Relaxed surfaces of Pt3Si (Pnma)

Miller indices refer to the conventional cell with roughly a = 5.6 Å, b = 7.7 Å, c = 5.5 Å. A slab's termination, or an adsorbate's site, needn't be the most stable one. Unless it was free, the lattice is the bulk crystal's, which may come from another functional.

A (011) slab with OH added as an adsorbate (HOPt24Si8), relaxed in RPBE with the first 16 atoms held:
34
Lattice="5.705 0 0 0 9.5239 0 0 0 22.0174" pbc="T T F"
Pt 3.876 2.294 6.11
Pt 4.681 7.056 6.11
Pt 1.022 1.767 6.438
Si 3.325 4.68 6.423
Pt 1.831 6.529 6.438
Si 5.233 9.442 6.423
Pt 5.7 4.427 6.451
Pt 2.857 9.189 6.451
Pt 2.677 3.254 8.34
Pt 0.176 8.016 8.34
Si 0.304 3.126 8.432
Si 2.549 7.888 8.432
Pt 4.655 1.143 8.561
Pt 3.903 5.905 8.561
Pt 1.806 0.69 9.173
Pt 1.047 5.452 9.173
Pt 4.603 3.641 10.325
Pt 3.927 8.306 10.345
Pt 1.702 3.259 10.891
Si 5.227 6.151 10.922
Pt 1.131 7.964 10.905
Si 3.226 1.414 10.958
Pt 5.563 1.028 11.171
Pt 2.932 5.697 11.493
Pt 2.957 0.084 12.927
Pt 0.103 4.812 12.87
Pt 3.975 2.653 13.024
Pt 4.643 7.415 13.047
Si 0.552 9.238 13.093
Pt 1.106 2.185 13.341
Pt 1.722 7.172 13.433
Si 2.39 4.358 13.508
O 2.615 5.059 15.036
H 3.548 5.195 15.279
